Relaxed crystal structures

W4PCl11 (C2/m), relaxed in r2SCAN+U+rVV10:
{"group": "C2/m", "cell": {"a": 12.911, "b": 10.551, "c": 11.774, "beta": 95.93}, "sites": [["W", "8j", 0.2132, 0.1628, 0.1204], ["W", "8j", 0.2132, 0.1625, 0.3709], ["P", "4i", 0.2993, 0, 0.2551], ["Cl", "4i", 0.1341, 0, 0.4854], ["Cl", "4i", 0.1354, 0, 0.9873], ["Cl", "4i", 0.4579, 0, 0.2726], ["Cl", "8j", 0.0591, 0.8329, 0.2282], ["Cl", "8j", 0.133, 0.3272, -0.0132], ["Cl", "8j", 0.1334, 0.3269, 0.4868], ["Cl", "8j", 0.2168, 0.1704, 0.7461]]}

WOCl2 (Immm), relaxed in r2SCAN+U+rVV10:
{"group": "Immm", "cell": {"a": 3.537, "b": 3.805, "c": 11.808}, "sites": [["W", "2a", 0, 0, 0], ["O", "2d", 0.5, 0, 0.5], ["Cl", "4j", 0.5, 0, 0.146]]}

WOCl2 (C2/m), relaxed in HSE06+D3:
{"group": "C2/m", "cell": {"a": 12.74, "b": 3.754, "c": 6.382, "beta": 105.47}, "sites": [["W", "4i", -0.0003, 0, 0.2089], ["O", "4i", 0.4995, 0, 0.2211], ["Cl", "4i", 0.1592, 0, 0.0862], ["Cl", "4i", 0.1331, 0, 0.57]]}

K3W2Cl9 (P63/m), relaxed in r2SCAN+U+rVV10:
{"group": "P6_3/m", "cell": {"a": 7, "c": 17.274}, "sites": [["W", "4f", "1/3", "2/3", 0.3349], ["Cl", "6h", 0.4565, 0.4543, 0.25], ["Cl", "12i", 0.1238, 0.3401, 0.4119], ["K", "2a", 0, 0, 0.25], ["K", "4f", "1/3", "2/3", 0.563]]}

WCl2F (Cmcm), relaxed in r2SCAN+U+rVV10:
{"group": "Cmcm", "cell": {"a": 11.209, "b": 5.317, "c": 6.058}, "sites": [["W", "4a", 0, 0, 0], ["F", "4c", 0, 0.2699, 0.25], ["Cl", "8g", 0.1476, -0.1935, 0.25]]}

TiWCl6 (P-31m), relaxed in r2SCAN+U+rVV10:
{"group": "P-31m", "cell": {"a": 6.173, "c": 6.028}, "sites": [["W", "1a", 0, 0, 0], ["Ti", "1b", 0, 0, 0.5], ["Cl", "6k", 0.3122, 0, 0.2553]]}

W2HCl5 (Cm), relaxed in r2SCAN+U+rVV10:
{"group": "Cm", "cell": {"a": 6.177, "b": 9.935, "c": 6.263, "beta": 110.71}, "sites": [["W", "4b", 0, 0.1506, 0], ["H", "2a", 0.8391, 0, 0.8419], ["Cl", "2a", 0.2714, 0, 0.2727], ["Cl", "4b", 0.2482, 0.3361, 0.2292], ["Cl", "4b", 0.7366, 0.3222, 0.7555]]}

WSCl2 (C2/m), relaxed in r2SCAN+U+rVV10:
{"group": "C2/m", "cell": {"a": 10.213, "b": 6.151, "c": 6.18, "beta": 100.35}, "sites": [["W", "4e", 0.25, 0.25, 0], ["S", "4i", 0.417, 0, 0.8719], ["Cl", "4i", 0.26, 0, 0.3152], ["Cl", "4i", 0.089, 0, 0.7827]]}

WSCl2 (Cmcm), relaxed in r2SCAN+U+rVV10:
{"group": "Cmcm", "cell": {"a": 10.647, "b": 6.237, "c": 5.841}, "sites": [["W", "4a", 0, 0, 0], ["S", "4c", 0, 0.2994, 0.25], ["Cl", "8g", 0.1576, -0.1701, 0.25]]}

VWCl6 (P-31m), relaxed in r2SCAN+U+rVV10:
{"group": "P-31m", "cell": {"a": 6.144, "c": 6.024}, "sites": [["W", "1a", 0, 0, 0], ["V", "1b", 0, 0, 0.5], ["Cl", "6k", 0.3095, 0, 0.2541]]}

WCl3 (P-62m), relaxed in HSE06+D3:
{"group": "P-62m", "cell": {"a": 6.129, "c": 5.817}, "sites": [["W", "2e", 0, 0, 0.2299], ["Cl", "3f", 0.3273, 0, 0], ["Cl", "3g", 0.6942, 0, 0.5]]}
